Relaxed structures: Fm-3m MgO(100) on F-43m LuNiSb(100)

4 cells of MgO(100) on 2 of LuNiSb(100), with [01-1] along [001]; the film is strained by +4.7% and +4.7% in the plane and −2.3% along its normal. The learned potential PET-MAD placed the film on the substrate, for up to three pairs of terminations. DFT then relaxed up to 6 Å on each side of the interface, with the rest of the substrate held and the rest of the film rigid, and the same atoms of each slab alone.

The interface (16 Lu, 36 Mg, 16 Ni, 36 O and 16 Sb atoms), relaxed in r2SCAN+rVV10:
120
Lattice="4.3831 4.3831 0 -4.3831 4.3831 0 0 0 56" pbc="T T F"
Ni 0 6.573 6.666
Sb -0.002 0.011 7.819
Sb -0.003 4.366 7.821
Lu -2.131 2.19 7.896
Lu 2.127 2.19 7.895
Ni -2.193 4.381 9.437
Ni 2.192 4.382 9.437
Sb -2.187 2.188 10.974
Sb 2.185 2.191 10.973
Lu -0.002 4.388 10.966
Lu 0.001 8.76 10.966
Ni 0 2.192 12.514
Ni 0 6.575 12.514
Sb 0 0 14.064
Lu -2.192 2.192 14.064
Lu 2.192 2.192 14.064
Sb 0 4.383 14.064
Ni -2.192 4.383 15.614
Ni 2.192 4.383 15.614
Lu 0 0 17.163
Sb -2.192 2.192 17.163
Sb 2.192 2.192 17.163
Lu 0 4.383 17.163
Ni 0 2.192 18.713
Ni 0 6.575 18.713
Sb 0 0 20.263
Lu -2.192 2.192 20.263
Lu 2.192 2.192 20.263
Sb 0 4.383 20.263
Ni -2.192 4.383 21.812
Ni 2.192 4.383 21.812
Lu 0 0 23.362
Sb -2.192 2.192 23.362
Sb 2.192 2.192 23.362
Lu 0 4.383 23.362
Ni 0 2.192 24.912
Ni 0 6.575 24.912
Sb 0 4.39 26.441
Sb 0 8.758 26.441
Lu -2.183 2.191 26.462
Lu 2.184 2.191 26.462
Ni -2.191 4.383 27.975
Ni 2.192 4.382 27.975
Lu 0.001 4.416 29.494
Lu 0.001 8.732 29.496
Sb -2.179 2.191 29.591
Sb 2.18 2.191 29.591
Ni 0 2.197 31
O -0.003 2.209 32.926
Mg -2.151 6.593 32.897
Mg 2.145 6.592 32.897
O -2.194 4.4 32.969
O 2.188 4.4 32.969
Mg -0.004 4.451 33.024
O -0.003 6.593 32.981
Mg -0.003 8.733 33.025
O -0.003 0.029 35.028
O -2.187 2.21 35.005
Mg -0.003 2.21 35.014
O 2.18 2.21 35.005
Mg -2.195 4.401 35.008
O -0.004 4.391 35.028
Mg 2.188 4.402 35.007
Mg -0.003 6.593 35.025
Mg -0.004 0.022 37.066
Mg -2.193 2.211 37.056
O -0.004 2.211 37.065
Mg 2.185 2.211 37.056
O -2.195 4.402 37.063
Mg -0.004 4.399 37.066
O 2.188 4.402 37.063
O -0.004 6.594 37.063
O -0.004 0.021 39.109
O -2.196 2.212 39.109
Mg -0.004 2.212 39.109
O 2.187 2.212 39.109
Mg -2.196 4.404 39.109
O -0.004 4.404 39.109
Mg 2.187 4.404 39.109
Mg -0.005 6.595 39.109
Mg -0.004 0.021 41.154
Mg -2.196 2.212 41.154
O -0.004 2.212 41.154
Mg 2.187 2.212 41.154
O -2.196 4.404 41.154
Mg -0.004 4.404 41.154
O 2.187 4.404 41.154
O -0.005 6.595 41.154
O -0.004 0.021 43.199
O -2.196 2.212 43.199
Mg -0.004 2.212 43.199
O 2.187 2.212 43.199
Mg -2.196 4.404 43.199
O -0.004 4.404 43.199
Mg 2.187 4.404 43.199
Mg -0.005 6.595 43.199
Mg -0.009 0.02 45.248
Mg -2.2 2.211 45.248
O -0.006 2.21 45.235
Mg 2.183 2.211 45.248
O -2.197 4.402 45.235
Mg -0.009 4.403 45.248
O 2.186 4.402 45.235
O -0.006 6.593 45.235
O -0.007 0.018 47.28
O -2.199 2.209 47.28
Mg -0.002 2.212 47.298
O 2.184 2.209 47.28
Mg -2.194 4.404 47.298
O -0.007 4.401 47.28
Mg 2.189 4.404 47.298
Mg -0.002 6.596 47.298
Mg -0.004 0.018 49.333
Mg -2.195 2.21 49.333
Mg 2.188 2.21 49.333
Mg -0.004 4.401 49.333
O -0.005 2.209 49.361
O -2.197 4.401 49.361
O 2.186 4.401 49.361
O -0.005 6.592 49.361

The strained slab of Fm-3m MgO(100) alone (36 Mg and 36 O atoms), relaxed in r2SCAN+rVV10:
72
Lattice="4.3831 4.3831 0 -4.3831 4.3831 0 0 0 30.24" pbc="T T F"
O -0.001 2.202 6.903
O -2.192 4.394 6.903
O 2.191 4.394 6.903
O -0.001 6.585 6.903
Mg 0 0.01 6.952
Mg -2.192 2.202 6.952
Mg 2.191 2.202 6.952
Mg 0 4.393 6.952
O -0.001 0.011 8.982
O -2.192 2.202 8.982
Mg -0.001 2.202 8.973
O 2.191 2.202 8.982
Mg -2.192 4.393 8.973
O -0.001 4.394 8.982
Mg 2.191 4.393 8.973
Mg -0.001 6.585 8.973
Mg 0 0.011 11.029
Mg -2.192 2.202 11.029
O 0 2.202 11.025
Mg 2.191 2.202 11.029
O -2.192 4.394 11.025
Mg 0 4.394 11.029
O 2.191 4.394 11.025
O 0 6.585 11.025
O 0 0.011 13.075
O -2.192 2.203 13.075
Mg 0 2.203 13.075
O 2.191 2.203 13.075
Mg -2.192 4.394 13.075
O 0 4.394 13.075
Mg 2.191 4.394 13.075
Mg 0 6.586 13.075
Mg 0 0.011 15.12
Mg -2.192 2.203 15.12
O 0 2.203 15.12
Mg 2.191 2.203 15.12
O -2.192 4.394 15.12
Mg 0 4.394 15.12
O 2.191 4.394 15.12
O 0 6.586 15.12
O 0 0.011 17.165
O -2.192 2.203 17.165
Mg 0 2.203 17.165
O 2.191 2.203 17.165
Mg -2.192 4.394 17.165
O 0 4.394 17.165
Mg 2.191 4.394 17.165
Mg 0 6.586 17.165
Mg -0.004 0.01 19.215
Mg -2.196 2.202 19.215
O -0.001 2.201 19.201
Mg 2.187 2.202 19.215
O -2.193 4.392 19.201
Mg -0.004 4.393 19.215
O 2.19 4.392 19.201
O -0.001 6.584 19.201
O -0.003 0.008 21.246
O -2.195 2.2 21.246
O 2.188 2.2 21.246
O -0.003 4.391 21.246
Mg 0.002 2.203 21.264
Mg -2.19 4.395 21.264
Mg 2.193 4.395 21.264
Mg 0.002 6.586 21.264
Mg 0.001 0.009 23.3
Mg -2.191 2.2 23.3
O -0.001 2.2 23.327
Mg 2.192 2.2 23.3
O -2.193 4.391 23.327
Mg 0.001 4.392 23.3
O 2.19 4.391 23.327
O -0.001 6.583 23.327
